Relaxed structures from a DFT study of S substituting for Ru at the metastable form of the coincidence interface of RuAl(110) with O-terminated α-quartz SiO2(0001)

They can include metastable forms and reference structures, such as a clean host or a free molecule. Learned potentials proposed many of the starting structures, and made any amorphous part.

A periodic cell (Al66O72Ru65SSi30), relaxed in r2SCAN with the first 38 atoms held:
234
Lattice="0 8.4365 0 -14.9137 0 0 -0.3775 -0.368 24.6038" pbc="T T T"
Si -12.149 1.539 21.187
Si -7.109 1.477 21.15
Si -4.589 5.694 21.161
Si -9.642 5.775 21.164
Si -2.191 1.655 21.312
Si -14.53 5.957 21.252
O -5.841 2.028 22.003
O -3.254 6.054 22.018
O -13.243 0.809 22.143
O -10.845 1.827 22.109
O -10.687 4.999 22.146
O -5.65 5.104 22.238
O -13.221 6.101 22.187
O -8.434 6.204 22.179
O -8.008 0.705 22.294
O -0.905 1.721 22.322
O -3.345 1.263 22.426
O -0.666 5.483 22.448
Al -5.066 1.272 23.49
Al -14.29 1.354 23.508
Al -2.251 5.518 23.451
Ru -9.938 3.483 23.61
Ru -6.444 3.463 23.625
Al -11.145 5.762 23.739
Ru -9.379 7.643 23.668
Ru -12.75 7.711 23.694
Ru -3.587 7.673 23.72
Al -10.987 1.09 23.755
Al -8.199 1.656 23.828
Ru -0.695 3.489 23.822
Al -8.128 5.328 23.751
Al -14.022 5.457 23.793
Ru -6.732 7.784 23.785
Al -2.129 1.328 23.922
Ru -3.637 3.45 23.909
Al -5.231 5.747 23.873
Ru -0.716 7.587 23.914
Ru -12.616 3.34 23.998
Ru -6.237 1.715 1.112
Ru -12.243 1.817 1.061
Ru -3.235 5.911 1.119
Ru -9.237 5.959 1.146
Ru -9.255 1.726 1.192
Ru -0.238 1.7 1.207
Ru -3.332 1.759 1.197
Al -7.759 3.842 1.173
Ru -12.212 5.927 1.181
Ru -6.295 5.966 1.188
Ru -0.341 6.013 1.15
Al -10.734 8.052 1.168
Al -4.752 8.054 1.214
Al -1.735 3.818 1.298
Al -13.816 3.895 1.326
Al -10.629 3.874 1.316
Al -4.839 3.866 1.257
Al -13.642 8.062 1.273
Al -7.776 8.067 1.271
Al -1.856 8.107 1.292
Al -13.68 1.726 3.332
Al -10.752 1.742 3.31
Al -7.726 1.717 3.306
Al -4.81 1.741 3.321
Al -1.779 1.723 3.309
Ru -12.228 3.843 3.334
Ru -9.214 3.826 3.345
Ru -3.273 3.83 3.321
Ru -6.286 3.851 3.306
Al -10.714 5.942 3.301
Al -4.741 5.942 3.271
Al -13.719 5.958 3.303
Al -7.779 5.967 3.312
Al -1.8 5.958 3.314
Ru -12.193 8.055 3.327
Ru -9.26 8.072 3.334
Ru -6.252 8.052 3.339
Ru -3.301 8.069 3.335
Ru -0.282 8.059 3.33
Ru -0.299 3.839 3.38
Ru -3.281 1.728 5.416
Ru -0.279 1.731 5.432
Al -10.783 3.833 5.416
Al -7.726 3.839 5.437
Al -4.749 3.838 5.385
Ru -9.251 5.926 5.438
Ru -6.236 5.943 5.394
Ru -0.297 5.941 5.41
Ru -12.216 5.956 5.42
Ru -3.271 5.953 5.419
Al -13.707 8.054 5.446
Al -1.779 8.059 5.423
Ru -12.215 1.713 5.459
Ru -9.244 1.74 5.457
Ru -6.255 1.744 5.463
Al -13.677 3.834 5.467
Al -1.797 3.835 5.462
Al -10.706 8.055 5.484
Al -7.76 8.057 5.456
Al -4.769 8.066 5.463
Al -7.716 5.954 7.432
Al -7.731 1.693 7.549
Al -1.801 1.743 7.485
Ru -9.261 3.805 7.521
Ru -0.261 3.819 7.545
Ru -3.312 3.855 7.542
Al -13.749 5.946 7.467
Al -10.742 5.946 7.527
Al -1.746 5.939 7.545
Al -4.744 5.984 7.492
Ru -3.232 8.043 7.542
Ru -0.306 8.059 7.544
Al -13.707 1.72 7.579
Al -10.759 1.701 7.58
Al -4.722 1.706 7.585
Ru -12.204 3.844 7.64
Ru -6.206 3.836 7.552
Ru -12.222 8.033 7.587
Ru -6.242 8.053 7.579
Ru -9.233 8.034 7.654
Ru -7.784 3.924 9.505
Al -1.77 3.933 9.477
Al -13.752 8.082 9.545
Al -4.696 8.158 9.591
Ru -9.258 1.672 9.731
Al -13.788 3.733 9.711
Al -4.74 3.724 9.696
Al -10.569 3.805 9.693
Ru -12.362 5.877 9.696
Ru -9.117 5.965 9.661
Ru -6.194 5.959 9.673
Ru -3.315 5.969 9.71
Al -10.891 8.037 9.726
Al -1.756 7.955 9.659
Al -7.63 8.086 9.728
Ru -3.124 1.727 9.772
Ru -0.431 1.712 9.787
Ru -6.262 1.757 9.768
Ru -0.198 5.918 9.835
Ru -12.247 1.725 9.869
S -4.77 5.534 11.384
Ru -10.742 5.861 11.483
Al -7.705 2.618 11.624
Ru -9.313 7.892 11.596
Ru -11.992 3.764 11.732
Al -1.845 5.7 11.743
Al -13.907 1.23 11.84
Al -4.765 1.538 11.809
Ru -10.647 1.833 11.858
Al -1.281 2.704 11.856
Al -7.468 5.973 11.919
Al -13.52 6.372 12.102
O -4.947 0.075 12.725
O -2.162 4.069 12.699
O -7.472 4.305 12.654
O -14.398 8.1 12.774
O -8.81 2.376 13.046
O -4.413 2.733 13.032
O -13.499 4.737 12.968
O -12.022 6.798 13.048
O -14.755 2.457 13.071
O -1.734 6.744 13.108
O -10.266 0.336 13.182
O -6.953 6.852 13.32
Si -3.399 3.672 13.794
Si -0.749 7.756 13.825
Si -8.318 3.659 13.917
Si -5.907 7.935 13.865
Si -13.972 3.591 14.011
Si -11.222 7.788 14.042
O -1.585 0.596 14.375
O -4.115 4.948 14.447
O -6.774 0.709 14.532
O -9.465 4.63 14.499
O -12.29 0.275 14.832
O -12.794 2.843 14.849
O -2.613 2.912 14.984
O -14.92 4.38 15.045
O -7.379 3.187 15.142
O -10.276 7.029 15.112
O -14.939 7.06 15.094
O -5.007 7.32 15.089
Si -2.035 1.558 15.608
Si -6.988 1.725 15.743
Si -9.606 5.7 15.724
Si -4.474 5.931 15.68
Si -12.24 1.597 15.752
Si -14.604 5.721 15.908
O -10.734 1.857 16.277
O -13.048 5.793 16.319
O -8.157 5.955 16.378
O -0.718 1.923 16.461
O -3.108 6.166 16.527
O -3.134 0.934 16.616
O -5.626 1.889 16.592
O -8.194 1.219 16.7
O -5.595 5.288 16.671
O -10.588 5.131 16.883
O -13.173 1.317 17.037
O -0.588 5.623 17.228
Si -9.629 1.433 17.399
Si -7.009 5.495 17.431
Si -4.462 1.243 17.493
Si -12.024 5.48 17.531
Si -14.653 1.472 17.65
Si -2.124 5.685 17.7
O -10.029 0.048 18.141
O -4.928 -0.149 18.153
O -7.418 4.115 18.183
O -2.519 4.213 18.214
O -15.188 0.084 18.277
O -12.555 4.192 18.345
O -9.552 2.615 18.499
O -11.952 6.75 18.53
O -6.901 6.646 18.566
O -4.166 2.272 18.712
O -14.612 2.591 18.816
O -2.143 6.733 18.934
Si -8.497 3.567 19.266
Si -5.935 7.717 19.279
Si -11.003 7.841 19.264
Si -3.419 3.534 19.357
Si -13.569 3.639 19.469
Si -1.145 7.875 19.471
O -6.792 0.48 19.925
O -11.887 0.591 19.905
O -9.254 4.821 19.927
O -4.432 4.625 19.957
O -14.429 4.843 20.107
O -2.074 0.542 20.177
O -7.823 2.752 20.476
O -10.208 7.128 20.474
O -5.105 7.061 20.488
O -2.486 3.062 20.605
O -15.038 7.322 20.591
O -12.741 2.943 20.655

A slab (Al66O72Ru65SSi30, net moment 5.2 μB), relaxed in r2SCAN with the first 38 atoms held:
234
Lattice="0 8.4365 0 -14.9137 0 0 0 0 36.83" pbc="T T F"
Si -7.109 1.477 15.143
Si -12.149 1.539 15.18
Si -4.589 5.694 15.153
Si -9.642 5.775 15.157
Si -14.53 5.957 15.245
Si -2.191 1.655 15.305
O -5.841 2.028 15.995
O -3.254 6.054 16.011
O -13.243 0.809 16.136
O -10.845 1.827 16.102
O -10.687 4.999 16.139
O -5.65 5.104 16.231
O -13.221 6.101 16.18
O -8.434 6.204 16.172
O -8.008 0.705 16.287
O -0.905 1.721 16.315
O -3.345 1.263 16.419
O -0.666 5.483 16.441
Al -2.251 5.518 17.443
Al -5.066 1.272 17.483
Al -14.29 1.354 17.501
Ru -9.938 3.483 17.603
Ru -6.444 3.463 17.618
Al -10.987 1.09 17.748
Al -8.128 5.328 17.744
Al -11.145 5.762 17.732
Ru -9.379 7.643 17.661
Ru -12.75 7.711 17.687
Ru -3.587 7.673 17.713
Al -8.199 1.656 17.82
Ru -0.695 3.489 17.815
Al -14.022 5.457 17.786
Ru -6.732 7.784 17.778
Al -2.129 1.328 17.915
Ru -3.637 3.45 17.902
Al -5.231 5.747 17.865
Ru -0.716 7.587 17.907
Ru -12.616 3.34 17.99
O -3.823 2.89 6.54
O -10.696 7.765 6.499
O -8.733 2.83 6.587
O -1.264 7.031 6.572
O -6.331 7.065 6.593
O -13.499 3.036 6.664
O -9.632 2.011 7.65
O -4.759 2.112 7.601
O -12.018 5.123 7.569
O -2.284 6.342 7.618
O -7.225 6.277 7.684
O -12.544 6.458 7.761
Si -13.148 3.914 7.931
Si -11.3 7.564 7.981
Si -8.738 3.276 8.14
Si -3.822 3.349 8.09
Si -6.303 7.537 8.138
Si -1.307 7.548 8.104
O -1.893 0.548 8.482
O -12.092 0.377 8.633
O -4.468 4.713 8.589
O -6.964 0.45 8.654
O -9.454 4.585 8.674
O -14.4 4.666 8.665
O -12.459 2.996 9.101
O -7.486 2.98 9.122
O -2.607 3 9.091
O -10.189 7.08 9.074
O -5.051 7.221 9.111
O -0.147 7.215 9.167
Si -12.057 1.571 9.707
Si -2.03 1.614 9.683
Si -4.547 5.823 9.748
Si -6.998 1.592 9.786
Si -14.494 5.815 9.77
Si -9.588 5.758 9.76
O -10.56 1.696 10.328
O -0.614 1.909 10.382
O -8.134 6.031 10.436
O -5.544 1.825 10.461
O -13.071 6.063 10.487
O -3.117 6.085 10.458
O -3.047 1.028 10.808
O -8.039 1.14 10.942
O -13.062 1.202 10.948
O -5.604 5.308 10.861
O -0.61 5.372 10.948
O -10.581 5.279 10.955
Si -9.539 1.323 11.506
Si -4.471 1.253 11.524
Si -7.06 5.505 11.523
Si -14.529 1.446 11.557
Si -12.03 5.561 11.597
Si -2.06 5.599 11.58
O -4.973 8.287 12.149
O -7.488 4.095 12.196
O -2.527 4.18 12.199
O -9.95 8.375 12.235
O -0.193 0.1 12.255
O -12.524 4.218 12.345
O -9.568 2.526 12.597
O -4.301 2.311 12.746
O -14.515 2.57 12.732
O -6.953 6.621 12.695
O -11.962 6.724 12.719
O -2.001 6.704 12.778
Si -8.537 3.542 13.298
Si -3.448 3.535 13.341
Si -5.948 7.715 13.303
Si -10.984 7.83 13.34
Si -13.545 3.64 13.443
Si -1.098 7.883 13.409
O -6.798 0.495 13.922
O -11.863 0.619 13.9
O -4.43 4.652 13.942
O -9.295 4.821 13.919
O -14.431 4.823 14.111
O -2.048 0.527 14.165
O -7.825 2.781 14.526
O -5.09 7.087 14.512
O -2.517 3.05 14.592
O -10.2 7.173 14.587
O -0.129 7.316 14.582
O -12.749 2.947 14.666
Ru -6.614 1.347 19.709
Ru -12.628 1.455 19.653
Ru -3.618 5.543 19.722
Ru -9.618 5.591 19.741
Ru -0.626 1.335 19.805
Ru -9.633 1.36 19.78
Ru -3.715 1.393 19.791
Al -8.132 3.476 19.763
Ru -12.594 5.54 19.767
Ru -6.675 5.6 19.785
Ru -0.725 5.643 19.75
Al -11.115 7.683 19.751
Al -5.127 7.686 19.806
Al -14.213 3.524 19.936
Al -10.998 3.502 19.913
Al -5.221 3.501 19.856
Al -2.126 3.452 19.897
Al -14.035 7.694 19.859
Al -8.156 7.698 19.859
Al -2.238 7.738 19.887
Al -8.111 1.348 21.879
Al -14.08 1.368 21.924
Al -11.135 1.381 21.886
Al -5.174 1.375 21.916
Al -2.176 1.358 21.903
Ru -12.606 3.484 21.93
Ru -9.584 3.465 21.936
Ru -6.668 3.484 21.916
Ru -3.668 3.47 21.932
Al -14.114 5.592 21.905
Al -11.093 5.577 21.899
Al -8.161 5.606 21.907
Al -5.135 5.576 21.88
Al -2.18 5.593 21.925
Ru -12.587 7.692 21.894
Ru -9.649 7.704 21.904
Ru -6.63 7.687 21.917
Ru -3.68 7.695 21.933
Ru -0.673 7.695 21.932
Ru -0.698 3.475 21.978
Ru -12.603 1.367 24.013
Ru -9.627 1.369 24.008
Ru -6.644 1.371 24.021
Ru -3.657 1.363 24.029
Ru -0.691 1.367 24.029
Al -14.096 3.475 24.044
Al -11.105 3.476 24.023
Al -5.148 3.47 24.028
Ru -12.604 5.581 24.008
Ru -9.627 5.577 24.042
Ru -6.644 5.572 24.012
Ru -3.669 5.589 24.025
Ru -0.684 5.585 24.035
Al -14.093 7.693 24.028
Al -11.128 7.69 24.024
Al -8.143 7.69 24.002
Al -5.153 7.695 24.036
Al -2.169 7.69 24.047
Al -8.13 3.474 24.056
Al -2.194 3.477 24.07
Al -14.104 1.366 26.111
Al -11.124 1.371 26.096
Al -8.131 1.351 26.082
Al -5.148 1.367 26.125
Ru -12.588 3.481 26.121
Ru -0.687 3.474 26.148
Al -14.082 5.591 26.12
Al -11.135 5.583 26.136
Al -8.123 5.591 26.138
Al -5.162 5.58 26.106
Ru -12.624 7.699 26.141
Ru -9.647 7.686 26.126
Ru -6.64 7.691 26.115
Ru -3.663 7.7 26.148
Al -2.181 1.368 26.168
Ru -9.567 3.486 26.21
Ru -6.668 3.472 26.184
Ru -3.69 3.47 26.162
Al -2.198 5.583 26.161
Ru -0.679 7.694 26.157
Al -14.052 3.484 28.125
Al -8.168 7.68 28.104
Ru -9.644 1.337 28.223
Ru -6.666 1.361 28.223
Al -11.067 3.423 28.165
Al -2.166 3.484 28.176
Al -14.076 7.693 28.226
Al -11.198 7.737 28.19
Al -5.132 7.672 28.215
Al -2.197 7.689 28.193
Ru -12.606 1.388 28.298
Ru -0.64 1.355 28.337
Al -5.214 3.472 28.279
Ru -9.719 5.576 28.343
Ru -6.606 5.619 28.26
Ru -3.716 5.557 28.305
Ru -0.644 5.592 28.285
Ru -3.697 1.39 28.375
Ru -8.075 3.488 28.421
Ru -12.575 5.605 28.385
Al -2.188 5.544 30.134
Al -5.256 1.001 30.23
Al -2.133 1.407 30.178
Al -8.199 1.482 30.234
Al -8.037 5.304 30.234
S -11.129 5.758 30.199
Ru -9.604 7.644 30.228
Ru -6.944 7.634 30.206
Ru -11.059 1.286 30.29
Al -14.05 1.833 30.278
Ru -12.3 3.567 30.323
Al -14.266 5.025 30.26

A slab (Al66O72Ru65SSi30, net moment 4.9 μB), relaxed in r2SCAN with the first 38 atoms held:
234
Lattice="0 8.4365 0 -14.9137 0 0 0 0 36.83" pbc="T T F"
Si -7.109 1.477 15.143
Si -12.149 1.539 15.18
Si -4.589 5.694 15.153
Si -9.642 5.775 15.157
Si -14.53 5.957 15.245
Si -2.191 1.655 15.305
O -5.841 2.028 15.995
O -3.254 6.054 16.011
O -13.243 0.809 16.136
O -10.845 1.827 16.102
O -10.687 4.999 16.139
O -5.65 5.104 16.231
O -13.221 6.101 16.18
O -8.434 6.204 16.172
O -8.008 0.705 16.287
O -0.905 1.721 16.315
O -3.345 1.263 16.419
O -0.666 5.483 16.441
Al -2.251 5.518 17.443
Al -5.066 1.272 17.483
Al -14.29 1.354 17.501
Ru -9.938 3.483 17.603
Ru -6.444 3.463 17.618
Al -10.987 1.09 17.748
Al -8.128 5.328 17.744
Al -11.145 5.762 17.732
Ru -9.379 7.643 17.661
Ru -12.75 7.711 17.687
Ru -3.587 7.673 17.713
Al -8.199 1.656 17.82
Ru -0.695 3.489 17.815
Al -14.022 5.457 17.786
Ru -6.732 7.784 17.778
Al -2.129 1.328 17.915
Ru -3.637 3.45 17.902
Al -5.231 5.747 17.865
Ru -0.716 7.587 17.907
Ru -12.616 3.34 17.99
O -3.821 2.893 6.537
O -10.695 7.761 6.498
O -8.732 2.83 6.586
O -1.263 7.031 6.572
O -6.33 7.067 6.592
O -13.502 3.032 6.661
O -9.63 2.01 7.65
O -4.757 2.113 7.597
O -12.021 5.122 7.556
O -2.283 6.341 7.616
O -7.225 6.279 7.683
O -12.545 6.457 7.763
Si -13.148 3.913 7.926
Si -11.3 7.562 7.98
Si -8.737 3.276 8.139
Si -3.82 3.35 8.088
Si -6.301 7.538 8.137
Si -1.307 7.546 8.104
O -1.892 0.546 8.483
O -12.092 0.375 8.633
O -4.467 4.713 8.588
O -6.961 0.452 8.654
O -9.456 4.584 8.674
O -14.4 4.663 8.663
O -12.457 2.995 9.095
O -7.485 2.981 9.121
O -2.606 3 9.088
O -10.188 7.08 9.073
O -5.05 7.221 9.111
O -0.146 7.212 9.166
Si -12.056 1.57 9.704
Si -2.03 1.614 9.682
Si -4.546 5.822 9.748
Si -6.997 1.593 9.786
Si -14.494 5.812 9.768
Si -9.588 5.758 9.76
O -10.559 1.695 10.327
O -0.614 1.909 10.381
O -8.133 6.03 10.434
O -5.543 1.827 10.461
O -13.071 6.058 10.486
O -3.116 6.084 10.457
O -3.046 1.03 10.808
O -8.038 1.141 10.941
O -13.061 1.205 10.945
O -5.603 5.308 10.861
O -0.61 5.368 10.945
O -10.58 5.28 10.956
Si -9.539 1.324 11.505
Si -4.47 1.254 11.524
Si -7.059 5.505 11.522
Si -14.527 1.448 11.556
Si -12.029 5.562 11.597
Si -2.059 5.598 11.579
O -4.973 8.287 12.148
O -7.487 4.095 12.197
O -2.527 4.18 12.2
O -9.948 8.376 12.235
O -0.191 0.102 12.256
O -12.521 4.219 12.348
O -9.568 2.528 12.595
O -4.3 2.311 12.747
O -14.514 2.572 12.73
O -6.953 6.622 12.693
O -11.963 6.728 12.715
O -1.998 6.704 12.776
Si -8.537 3.542 13.297
Si -3.448 3.536 13.341
Si -5.947 7.715 13.303
Si -10.984 7.831 13.339
Si -13.544 3.641 13.443
Si -1.097 7.884 13.409
O -6.798 0.495 13.923
O -11.862 0.62 13.9
O -4.43 4.652 13.943
O -9.295 4.821 13.919
O -14.431 4.824 14.111
O -2.047 0.527 14.164
O -7.826 2.78 14.526
O -5.089 7.087 14.511
O -2.516 3.05 14.592
O -10.201 7.172 14.586
O -0.128 7.316 14.581
O -12.75 2.947 14.667
Ru -6.614 1.349 19.709
Ru -12.628 1.455 19.654
Ru -3.618 5.544 19.722
Ru -9.618 5.593 19.741
Ru -0.726 5.645 19.749
Ru -0.626 1.337 19.804
Ru -9.633 1.362 19.781
Ru -3.716 1.394 19.792
Al -8.132 3.478 19.762
Ru -12.593 5.541 19.766
Ru -6.675 5.602 19.785
Al -11.115 7.686 19.751
Al -5.128 7.687 19.806
Al -14.213 3.525 19.936
Al -10.997 3.503 19.914
Al -5.222 3.503 19.856
Al -2.126 3.453 19.897
Al -14.034 7.696 19.858
Al -8.155 7.701 19.859
Al -2.239 7.741 19.887
Al -8.114 1.348 21.884
Al -14.078 1.368 21.926
Al -11.132 1.381 21.886
Al -5.18 1.376 21.921
Al -2.174 1.359 21.904
Ru -12.605 3.484 21.929
Ru -9.583 3.468 21.938
Ru -6.67 3.484 21.917
Ru -3.669 3.471 21.931
Al -14.115 5.592 21.902
Al -11.093 5.577 21.901
Al -8.156 5.608 21.907
Al -5.134 5.578 21.878
Al -2.184 5.594 21.923
Ru -12.586 7.691 21.892
Ru -9.648 7.704 21.904
Ru -6.631 7.69 21.917
Ru -3.681 7.696 21.932
Ru -0.672 7.696 21.927
Ru -0.699 3.475 21.977
Ru -12.597 1.369 24.018
Ru -9.632 1.376 24.023
Ru -6.655 1.376 24.033
Ru -3.658 1.365 24.022
Ru -0.686 1.368 24.031
Al -14.095 3.474 24.042
Al -11.103 3.481 24.025
Al -5.152 3.471 24.03
Ru -12.61 5.583 24.001
Ru -9.62 5.583 24.033
Ru -6.633 5.576 24.012
Ru -3.672 5.59 24.03
Ru -0.689 5.584 24.028
Al -14.093 7.697 24.024
Al -11.129 7.693 24.021
Al -8.143 7.696 24.003
Al -5.157 7.7 24.036
Al -2.166 7.691 24.039
Al -8.128 3.481 24.061
Al -2.196 3.479 24.069
Al -14.093 1.362 26.124
Al -11.126 1.374 26.14
Al -8.153 1.36 26.122
Al -5.141 1.367 26.11
Ru -12.59 3.469 26.121
Ru -0.686 3.479 26.145
Al -14.097 5.587 26.099
Al -11.133 5.582 26.092
Al -8.098 5.597 26.111
Al -5.169 5.582 26.131
Ru -12.626 7.697 26.138
Ru -9.649 7.697 26.124
Ru -6.643 7.694 26.119
Ru -3.656 7.697 26.136
Al -2.182 1.371 26.152
Ru -9.565 3.48 26.216
Ru -6.668 3.468 26.198
Ru -3.694 3.474 26.161
Al -2.195 5.58 26.168
Ru -0.678 7.688 26.152
Al -14.054 3.465 28.125
Al -8.189 7.754 28.103
Ru -6.618 1.355 28.204
Al -11.071 3.536 28.165
Al -2.163 3.492 28.174
Ru -9.652 5.629 28.221
Al -14.078 7.704 28.226
Al -11.202 7.667 28.185
Al -5.113 7.653 28.186
Al -2.195 7.677 28.188
Ru -0.661 1.358 28.302
Al -5.214 3.497 28.294
Ru -12.602 5.568 28.28
Ru -6.663 5.632 28.33
Ru -3.705 5.554 28.313
Ru -0.622 5.594 28.313
Ru -12.583 1.353 28.397
Ru -9.719 1.395 28.358
Ru -3.693 1.392 28.353
Ru -8.067 3.495 28.441
Al -2.164 5.545 30.139
Al -5.195 0.911 30.23
S -11.137 1.216 30.207
Al -2.158 1.407 30.174
Al -8.003 1.461 30.205
Ru -6.914 7.564 30.164
Ru -9.626 7.732 30.229
Al -14.285 1.952 30.281
Ru -12.306 3.402 30.323
Al -14.048 5.138 30.257
Al -8.324 5.347 30.29
Ru -11.08 5.688 30.281

A slab (Al66O72Ru65SSi30, net moment 5 μB), relaxed in r2SCAN with the first 38 atoms held:
234
Lattice="0 8.4365 0 -14.9137 0 0 0 0 36.83" pbc="T T F"
Si -7.109 1.477 15.143
Si -12.149 1.539 15.18
Si -4.589 5.694 15.153
Si -9.642 5.775 15.157
Si -14.53 5.957 15.245
Si -2.191 1.655 15.305
O -5.841 2.028 15.995
O -3.254 6.054 16.011
O -13.243 0.809 16.136
O -10.845 1.827 16.102
O -10.687 4.999 16.139
O -5.65 5.104 16.231
O -13.221 6.101 16.18
O -8.434 6.204 16.172
O -8.008 0.705 16.287
O -0.905 1.721 16.315
O -3.345 1.263 16.419
O -0.666 5.483 16.441
Al -2.251 5.518 17.443
Al -5.066 1.272 17.483
Al -14.29 1.354 17.501
Ru -9.938 3.483 17.603
Ru -6.444 3.463 17.618
Al -10.987 1.09 17.748
Al -8.128 5.328 17.744
Al -11.145 5.762 17.732
Ru -9.379 7.643 17.661
Ru -12.75 7.711 17.687
Ru -3.587 7.673 17.713
Al -8.199 1.656 17.82
Ru -0.695 3.489 17.815
Al -14.022 5.457 17.786
Ru -6.732 7.784 17.778
Al -2.129 1.328 17.915
Ru -3.637 3.45 17.902
Al -5.231 5.747 17.865
Ru -0.716 7.587 17.907
Ru -12.616 3.34 17.99
O -3.821 2.891 6.539
O -10.695 7.764 6.498
O -8.729 2.831 6.587
O -1.263 7.031 6.573
O -6.33 7.068 6.592
O -13.498 3.031 6.667
O -9.628 2.01 7.649
O -4.757 2.113 7.599
O -12.02 5.123 7.565
O -2.283 6.342 7.617
O -7.225 6.279 7.683
O -12.545 6.459 7.763
Si -13.148 3.914 7.931
Si -11.301 7.563 7.98
Si -8.736 3.277 8.139
Si -3.82 3.349 8.089
Si -6.302 7.538 8.138
Si -1.307 7.548 8.105
O -1.893 0.547 8.483
O -12.092 0.377 8.632
O -4.467 4.713 8.588
O -6.962 0.452 8.655
O -9.454 4.585 8.673
O -14.401 4.665 8.664
O -12.458 2.996 9.101
O -7.484 2.982 9.123
O -2.606 3.001 9.09
O -10.189 7.08 9.074
O -5.051 7.221 9.111
O -0.147 7.214 9.167
Si -12.056 1.57 9.706
Si -2.029 1.614 9.683
Si -4.546 5.823 9.748
Si -6.997 1.593 9.786
Si -14.494 5.814 9.769
Si -9.588 5.758 9.759
O -10.559 1.694 10.327
O -0.613 1.909 10.381
O -8.133 6.031 10.435
O -5.542 1.826 10.461
O -13.071 6.06 10.487
O -3.117 6.085 10.458
O -3.046 1.03 10.809
O -8.037 1.142 10.942
O -13.061 1.202 10.947
O -5.604 5.308 10.86
O -0.61 5.37 10.947
O -10.58 5.28 10.955
Si -9.538 1.324 11.506
Si -4.47 1.254 11.524
Si -7.06 5.506 11.522
Si -14.527 1.446 11.556
Si -12.029 5.562 11.596
Si -2.06 5.598 11.579
O -4.972 8.287 12.148
O -7.488 4.095 12.196
O -2.527 4.18 12.2
O -9.947 8.375 12.236
O -0.192 0.101 12.255
O -12.522 4.219 12.347
O -9.568 2.527 12.596
O -4.301 2.311 12.748
O -14.514 2.571 12.731
O -6.952 6.622 12.694
O -11.963 6.726 12.717
O -2 6.704 12.777
Si -8.537 3.542 13.297
Si -3.448 3.535 13.341
Si -5.947 7.715 13.303
Si -10.984 7.83 13.339
Si -13.544 3.641 13.443
Si -1.097 7.883 13.409
O -6.798 0.495 13.923
O -11.862 0.62 13.9
O -4.43 4.652 13.942
O -9.295 4.821 13.919
O -14.431 4.824 14.111
O -2.048 0.527 14.164
O -7.825 2.78 14.526
O -5.09 7.087 14.512
O -2.516 3.05 14.593
O -10.201 7.172 14.587
O -0.129 7.316 14.582
O -12.749 2.947 14.667
Ru -6.614 1.346 19.709
Ru -12.629 1.453 19.654
Ru -3.618 5.541 19.722
Ru -9.618 5.591 19.741
Ru -0.726 5.642 19.749
Ru -0.626 1.334 19.805
Ru -9.632 1.36 19.782
Ru -3.716 1.392 19.792
Al -8.132 3.476 19.763
Ru -12.593 5.539 19.766
Ru -6.675 5.6 19.785
Al -11.115 7.684 19.751
Al -5.128 7.684 19.807
Al -2.125 3.45 19.897
Al -14.213 3.522 19.936
Al -10.997 3.5 19.914
Al -5.222 3.5 19.856
Al -14.034 7.693 19.858
Al -8.155 7.698 19.86
Al -2.239 7.737 19.887
Al -8.114 1.346 21.884
Al -14.078 1.365 21.926
Al -11.132 1.378 21.886
Al -5.18 1.373 21.921
Al -2.174 1.356 21.904
Ru -12.604 3.481 21.93
Ru -9.583 3.466 21.939
Ru -6.67 3.481 21.917
Ru -3.668 3.468 21.932
Al -14.115 5.589 21.902
Al -11.093 5.574 21.901
Al -8.156 5.605 21.907
Al -5.134 5.575 21.878
Al -2.183 5.591 21.924
Ru -12.586 7.688 21.893
Ru -9.648 7.702 21.905
Ru -6.631 7.687 21.918
Ru -3.681 7.693 21.933
Ru -0.672 7.693 21.928
Ru -0.698 3.472 21.978
Ru -12.596 1.366 24.018
Ru -9.631 1.372 24.024
Ru -6.655 1.373 24.033
Ru -3.658 1.361 24.022
Ru -0.686 1.365 24.031
Al -14.095 3.47 24.043
Al -11.103 3.478 24.026
Al -5.151 3.467 24.03
Ru -12.609 5.58 24.001
Ru -9.62 5.58 24.034
Ru -6.633 5.573 24.012
Ru -3.672 5.587 24.03
Ru -0.688 5.581 24.029
Al -14.093 7.693 24.025
Al -11.129 7.69 24.022
Al -8.143 7.692 24.003
Al -5.156 7.696 24.036
Al -2.166 7.688 24.04
Al -8.128 3.477 24.061
Al -2.196 3.475 24.069
Al -14.093 1.358 26.125
Al -11.126 1.369 26.14
Al -8.153 1.356 26.123
Al -5.14 1.362 26.11
Ru -12.589 3.465 26.121
Ru -0.686 3.476 26.146
Al -14.097 5.583 26.1
Al -11.133 5.578 26.093
Al -8.098 5.592 26.112
Al -5.169 5.578 26.131
Ru -12.626 7.694 26.139
Ru -9.649 7.693 26.125
Ru -6.643 7.69 26.119
Ru -3.656 7.693 26.137
Al -2.181 1.367 26.153
Ru -9.565 3.476 26.216
Ru -6.667 3.464 26.198
Ru -3.693 3.47 26.161
Al -2.195 5.576 26.168
Ru -0.678 7.684 26.152
Al -14.054 3.46 28.125
Al -8.189 7.75 28.104
Ru -6.618 1.35 28.204
Al -11.07 3.532 28.165
Al -2.163 3.488 28.174
Ru -9.652 5.624 28.223
Al -5.113 7.648 28.187
Al -14.078 7.699 28.227
Al -11.202 7.662 28.186
Al -2.195 7.673 28.188
Ru -0.66 1.353 28.302
Al -5.213 3.492 28.294
Ru -3.706 5.55 28.313
Ru -12.602 5.563 28.282
Ru -6.663 5.627 28.33
Ru -0.623 5.59 28.313
Ru -12.582 1.348 28.397
Ru -9.718 1.39 28.359
Ru -3.693 1.387 28.353
Ru -8.066 3.491 28.44
Al -2.164 5.541 30.139
Al -5.194 0.907 30.231
S -11.136 1.21 30.208
Al -2.158 1.405 30.174
Al -8.002 1.459 30.205
Ru -6.915 7.561 30.166
Ru -9.626 7.728 30.23
Al -14.284 1.945 30.281
Ru -12.306 3.398 30.323
Al -14.049 5.133 30.258
Al -8.322 5.343 30.29
Ru -11.08 5.685 30.283
